Relaxed surfaces of InBi11Pd6 (C2)

Miller indices refer to the conventional cell with roughly a = 15.2 Å, b = 6.8 Å, c = 9.6 Å, beta = 108.4°. A slab's termination, or an adsorbate's site, needn't be the most stable one. Unless it was free, the lattice is the bulk crystal's, which may come from another functional.

A (310) slab (22 Bi, 2 In and 12 Pd atoms), relaxed in RPBE with the first 12 atoms held:
36
Lattice="9.7482 0 0 2.4584 12.6771 0 0 0 20.4641" pbc="T T F"
Bi 4.897 5.601 9.235
Bi 9.781 5.605 9.237
Bi 2.478 9.823 9.24
Bi 7.343 9.827 9.243
In 2.458 1.392 9.25
Bi 7.333 1.398 9.254
Bi 0.046 -0.001 11.21
Bi 2.458 4.223 11.245
Bi 7.333 4.211 11.237
Bi 7.315 12.672 11.21
Bi 4.87 8.416 11.259
Bi 9.808 8.414 11.256
Bi 4.849 2.765 7.428
Bi 9.823 2.762 7.425
Bi 2.477 7.017 7.393
Bi 7.345 7.028 7.371
Bi 4.92 11.305 7.415
Bi 9.787 11.25 7.426
Pd 4.849 0.004 8.299
Pd 2.46 4.172 8.334
Pd 7.341 4.194 8.285
Pd 4.903 8.437 8.296
Pd 9.794 8.417 8.302
Pd 2.524 12.674 8.316
Pd 2.454 1.426 12.076
Pd 7.323 1.365 12.178
Pd 4.914 5.597 12.19
Pd 9.752 5.595 12.189
Pd 7.33 9.826 12.184
Pd 2.477 9.882 12.189
In 2.458 7.01 12.949
Bi 4.907 2.796 13.085
Bi 9.743 2.785 13.081
Bi 7.333 7.026 13.109
Bi 9.766 11.22 13.127
Bi 4.913 11.259 13.089

A (310) slab (22 Bi, 2 In and 12 Pd atoms), relaxed in RPBE with the first 18 atoms held:
36
Lattice="9.7482 0 0 2.4584 12.6771 0 0 0 20.4641" pbc="T T F"
Bi 4.907 2.796 6.129
Bi 9.743 2.785 6.133
Bi 7.333 7.026 6.105
Bi 9.766 11.22 6.087
Bi 4.913 11.259 6.125
In 2.458 7.01 6.265
Pd 7.323 1.365 7.036
Pd 4.914 5.597 7.025
Pd 9.752 5.595 7.025
Pd 7.33 9.826 7.03
Pd 2.477 9.882 7.025
Pd 2.454 1.426 7.138
Bi 0.046 -0.001 8.004
Bi 2.458 4.223 7.969
Bi 7.333 4.211 7.977
Bi 4.87 8.416 7.955
Bi 9.808 8.414 7.958
Bi 7.315 12.672 8.004
Bi 7.316 1.403 10.143
Bi 7.34 9.844 10.149
In 2.447 1.434 10.205
Bi 4.886 5.649 10.16
Bi 9.774 5.645 10.151
Bi 2.463 9.843 10.153
Pd 0.057 0.022 10.971
Pd 4.834 0.025 10.993
Pd 2.45 4.209 10.961
Pd 7.332 4.223 11.008
Pd 9.783 8.441 11.007
Pd 4.895 8.463 11.015
Bi 4.845 2.796 11.928
Bi 9.803 2.794 11.925
Bi 4.908 11.327 11.936
Bi 9.781 11.272 11.948
Bi 2.467 7.041 11.979
Bi 7.337 7.049 12.001

A (310) slab with CO2H added as an adsorbate (22 Bi, 1 C, 1 H, 2 In, 2 O and 12 Pd atoms), relaxed in RPBE with the first 18 atoms held:
40
Lattice="9.7482 0 0 2.4584 12.6771 0 0 0 20.4641" pbc="T T F"
Bi 2.477 7.017 6.143
Bi 7.345 7.028 6.121
Bi 4.849 2.765 6.178
Bi 9.823 2.762 6.175
Bi 4.92 11.305 6.165
Bi 9.787 11.25 6.176
Pd 4.849 0.004 7.049
Pd 7.341 4.194 7.035
Pd 4.903 8.437 7.046
Pd 2.46 4.172 7.084
Pd 9.794 8.417 7.052
Pd 2.524 12.674 7.066
In 2.458 1.392 8
Bi 7.333 1.398 8.004
Bi 4.897 5.601 7.985
Bi 9.781 5.605 7.987
Bi 2.478 9.823 7.99
Bi 7.343 9.827 7.993
Bi 2.465 4.022 10.101
Bi 7.386 12.603 10.115
Bi 7.357 4.129 10.2
Bi 4.919 8.435 10.231
Bi 9.791 8.444 10.238
Bi 2.457 12.532 10.185
Pd 2.469 1.295 10.891
Pd 7.343 1.32 11.033
Pd 4.937 5.54 10.985
Pd 9.781 5.543 11
Pd 7.359 9.798 11.073
Pd 2.495 9.832 11.492
In 2.483 6.825 11.707
Bi 4.913 2.74 11.971
Bi 9.782 2.724 11.977
Bi 7.356 6.991 12.014
Bi 9.716 11.24 12.142
Bi 5.01 11.278 12.061
C 2.517 9.147 13.472
O 2.506 7.943 13.829
O 2.548 10.075 14.476
H 2.557 9.573 15.324

A (310) slab with CO2H added as an adsorbate (22 Bi, 1 C, 1 H, 2 In, 2 O and 12 Pd atoms), relaxed in RPBE with the first 18 atoms held:
40
Lattice="9.7482 0 0 2.4584 12.6771 0 0 0 20.4641" pbc="T T F"
Bi 4.907 2.796 6.129
Bi 9.743 2.785 6.133
Bi 7.333 7.026 6.105
Bi 9.766 11.22 6.087
Bi 4.913 11.259 6.125
In 2.458 7.01 6.265
Pd 7.323 1.365 7.036
Pd 4.914 5.597 7.025
Pd 9.752 5.595 7.025
Pd 7.33 9.826 7.03
Pd 2.477 9.882 7.025
Pd 2.454 1.426 7.138
Bi 0.046 -0.001 8.004
Bi 2.458 4.223 7.969
Bi 7.333 4.211 7.977
Bi 4.87 8.416 7.955
Bi 9.808 8.414 7.958
Bi 7.315 12.672 8.004
Bi 4.886 5.644 10.113
Bi 9.77 5.625 10.138
Bi 2.455 9.796 10.078
In 2.5 1.395 10.227
Bi 7.256 1.367 10.165
Bi 7.337 9.896 10.175
Pd 0.066 0.013 10.934
Pd 2.443 4.18 10.942
Pd 7.352 4.199 10.994
Pd 4.895 8.436 11.009
Pd 9.76 8.42 11.007
Pd 4.791 0.033 11.398
Bi 9.792 2.775 11.906
Bi 2.46 7.023 11.942
Bi 4.875 2.951 11.992
Bi 7.326 7.044 11.968
Bi 4.777 11.198 11.98
Bi 9.928 11.186 11.969
C 4.819 0.051 13.497
O 3.713 0.601 14.135
O 8.191 12.286 14.185
H 3.89 0.521 15.1

A (310) slab (22 Bi, 2 In and 12 Pd atoms), relaxed in RPBE with the first 18 atoms held:
36
Lattice="9.7482 0 0 2.4584 12.6771 0 0 0 20.4641" pbc="T T F"
Bi 2.477 7.017 6.143
Bi 7.345 7.028 6.121
Bi 4.849 2.765 6.178
Bi 9.823 2.762 6.175
Bi 4.92 11.305 6.165
Bi 9.787 11.25 6.176
Pd 4.849 0.004 7.049
Pd 7.341 4.194 7.035
Pd 4.903 8.437 7.046
Pd 2.46 4.172 7.084
Pd 9.794 8.417 7.052
Pd 2.524 12.674 7.066
In 2.458 1.392 8
Bi 7.333 1.398 8.004
Bi 4.897 5.601 7.985
Bi 9.781 5.605 7.987
Bi 2.478 9.823 7.99
Bi 7.343 9.827 7.993
Bi 2.471 4.092 10.154
Bi 7.345 4.133 10.219
Bi 4.956 8.432 10.203
Bi 9.749 8.444 10.21
Bi 2.475 12.632 10.177
Bi 7.387 12.599 10.163
Pd 2.49 1.33 10.906
Pd 7.34 1.322 11.046
Pd 4.934 5.554 11.005
Pd 9.773 5.561 11.005
Pd 2.498 9.844 11.026
Pd 7.353 9.823 11.086
In 2.477 6.969 11.67
Bi 4.912 2.752 12.002
Bi 9.785 2.755 12
Bi 7.348 6.983 12.026
Bi 4.927 11.245 12.017
Bi 9.804 11.199 12.105

A (310) slab with CO2H added as an adsorbate (22 Bi, 1 C, 1 H, 2 In, 2 O and 12 Pd atoms), relaxed in RPBE with the first 18 atoms held:
40
Lattice="9.7482 0 0 2.4584 12.6771 0 0 0 20.4641" pbc="T T F"
Bi 2.477 7.017 6.143
Bi 7.345 7.028 6.121
Bi 4.849 2.765 6.178
Bi 9.823 2.762 6.175
Bi 4.92 11.305 6.165
Bi 9.787 11.25 6.176
Pd 4.849 0.004 7.049
Pd 7.341 4.194 7.035
Pd 4.903 8.437 7.046
Pd 2.46 4.172 7.084
Pd 9.794 8.417 7.052
Pd 2.524 12.674 7.066
In 2.458 1.392 8
Bi 7.333 1.398 8.004
Bi 4.897 5.601 7.985
Bi 9.781 5.605 7.987
Bi 2.478 9.823 7.99
Bi 7.343 9.827 7.993
Bi 7.322 4.129 10.225
Bi 2.469 4.153 10.195
Bi 4.949 8.405 10.22
Bi 2.487 12.642 10.179
Bi 7.393 12.59 10.172
Bi 9.815 8.388 10.271
Pd 2.497 1.348 10.907
Pd 7.347 1.321 11.048
Pd 9.726 5.533 10.986
Pd 4.921 5.551 11.02
Pd 2.5 9.865 11.027
Pd 7.379 9.795 11.06
Bi 4.9 2.747 12.017
Bi 9.79 2.76 12.013
In 2.544 6.979 11.99
Bi 4.944 11.23 12.01
Bi 7.343 6.996 12.055
Bi 9.794 11.19 12.11
O 1.785 6.365 14.15
O 3.482 7.832 14.103
C 2.642 7.116 14.724
H 2.645 7.136 15.834

A (310) slab with CO2H added as an adsorbate (22 Bi, 1 C, 1 H, 2 In, 2 O and 12 Pd atoms), relaxed in RPBE with the first 18 atoms held:
40
Lattice="9.7482 0 0 2.4584 12.6771 0 0 0 20.4641" pbc="T T F"
Bi 2.477 7.017 6.143
Bi 7.345 7.028 6.121
Bi 4.849 2.765 6.178
Bi 9.823 2.762 6.175
Bi 4.92 11.305 6.165
Bi 9.787 11.25 6.176
Pd 4.849 0.004 7.049
Pd 7.341 4.194 7.035
Pd 4.903 8.437 7.046
Pd 2.46 4.172 7.084
Pd 9.794 8.417 7.052
Pd 2.524 12.674 7.066
In 2.458 1.392 8
Bi 7.333 1.398 8.004
Bi 4.897 5.601 7.985
Bi 9.781 5.605 7.987
Bi 2.478 9.823 7.99
Bi 7.343 9.827 7.993
Bi 2.485 4.12 10.156
Bi 7.353 4.14 10.232
Bi 7.407 12.592 10.172
Bi 2.487 12.672 10.173
Bi 4.914 8.397 10.253
Bi 9.822 8.4 10.267
Pd 2.507 1.342 10.907
Pd 4.939 5.556 11.015
Pd 9.778 5.557 11.017
Pd 2.502 9.917 10.994
Pd 7.349 1.34 11.055
Pd 7.371 9.79 11.058
Bi 4.904 2.761 12.012
Bi 9.807 2.774 12.025
In 2.492 6.856 11.998
Bi 4.945 11.24 12.008
Bi 7.356 6.998 12.053
Bi 9.8 11.193 12.102
O 2.619 7.872 14.104
O 2.401 5.639 14.166
C 2.52 6.762 14.733
H 2.541 6.806 15.843
